Relaxed point defects in Ni3Gd (P3m1)

Each is one defect in a periodic cell, named by the atoms that it adds and removes. Nearby atoms may have rearranged, and its site needn't be the most stable one. Unless it was free, the lattice is the bulk crystal's, which may come from another functional.

One Ni vacancy (Gd24Ni71, net moment 158 μB), relaxed in r2SCAN:
95
Lattice="-9.8954 0 0 4.9477 -8.5697 0 0 0 16.1485" pbc="T T T"
Ni -2.474 -7.141 0.041
Ni -4.967 -5.702 0.017
Ni 0.02 -5.702 0.017
Ni -7.421 -1.451 0.017
Ni -3.706 -2.139 1.934
Ni -1.242 -2.139 1.934
Ni -2.474 -0.005 1.934
Ni -3.718 -6.423 1.963
Ni -1.23 -6.423 1.963
Ni 1.241 -6.428 1.954
Ni 3.707 -6.428 1.954
Ni -4.949 -4.281 1.954
Ni 0.002 -4.281 1.954
Ni -6.182 -2.145 1.954
Ni 1.234 -2.145 1.954
Ni -7.421 -0.008 1.963
Gd -2.474 -4.275 3.344
Gd -4.939 -0.005 3.344
Gd -0.008 -0.005 3.344
Gd 2.474 -4.285 3.379
Ni -2.474 -7.141 4.041
Ni 2.474 -7.15 4.022
Ni -4.94 -2.852 4.022
Ni -0.007 -2.852 4.022
Gd -4.935 -5.72 4.623
Gd -0.012 -5.72 4.623
Gd -7.421 -1.414 4.623
Gd -2.474 -1.428 4.629
Ni -3.698 -7.848 6.124
Ni -1.25 -7.848 6.124
Ni 1.251 -7.844 6.127
Ni 3.697 -7.844 6.127
Ni -2.474 -5.728 6.124
Ni 2.474 -5.735 6.103
Ni -6.165 -3.559 6.103
Ni -3.727 -3.564 6.127
Ni -1.22 -3.564 6.127
Ni 1.218 -3.559 6.103
Ni -4.95 -1.445 6.127
Ni 0.003 -1.445 6.127
Gd -5.065 -5.645 7.746
Gd 0.117 -5.645 7.746
Gd -7.421 -1.563 7.746
Gd -2.474 -1.428 7.759
Ni -2.474 -4.266 8.112
Ni 2.474 -4.285 8.134
Ni -4.931 -0.009 8.112
Ni -0.016 -0.009 8.112
Ni 2.474 -7.232 8.423
Ni -4.869 -2.811 8.423
Ni -0.079 -2.811 8.423
Gd -2.474 -7.141 9.174
Ni -5.046 -7.126 10.079
Ni 0.098 -7.126 10.079
Ni -6.216 -4.981 10.123
Ni 1.268 -4.981 10.123
Ni -3.772 -4.921 10.079
Ni -1.175 -4.921 10.079
Ni -7.421 -2.893 10.123
Ni -2.474 -2.871 10.077
Ni -8.695 -0.806 10.079
Ni -6.148 -0.806 10.079
Ni -3.724 -0.706 10.077
Ni -1.224 -0.706 10.077
Gd 2.474 -7.198 11.401
Gd -4.898 -2.828 11.401
Gd -0.049 -2.828 11.401
Ni -4.994 -5.686 12.131
Ni 0.047 -5.686 12.131
Ni -7.421 -1.482 12.131
Ni -2.474 -1.428 12.143
Gd -4.623 -8.382 12.599
Gd -0.324 -8.382 12.599
Gd -2.474 -4.659 12.599
Gd 2.474 -4.285 12.78
Ni 2.474 -8.568 14.126
Ni -3.712 -2.143 14.126
Ni -1.236 -2.143 14.126
Ni 1.237 -6.441 14.184
Ni 3.711 -6.441 14.184
Ni -4.936 -4.278 14.184
Ni -0.012 -4.278 14.184
Ni -6.173 -2.135 14.184
Ni 1.225 -2.135 14.184
Ni -3.715 -6.425 14.278
Ni -1.233 -6.425 14.278
Ni -7.421 -0.004 14.278
Ni 2.474 -7.153 16.122
Gd -2.474 -4.266 16.073
Gd 2.474 -4.285 16.142
Ni -4.937 -2.85 16.122
Ni -0.01 -2.85 16.122
Ni -2.474 -1.428 16.108
Gd -4.932 -0.009 16.073
Gd -0.016 -0.009 16.073
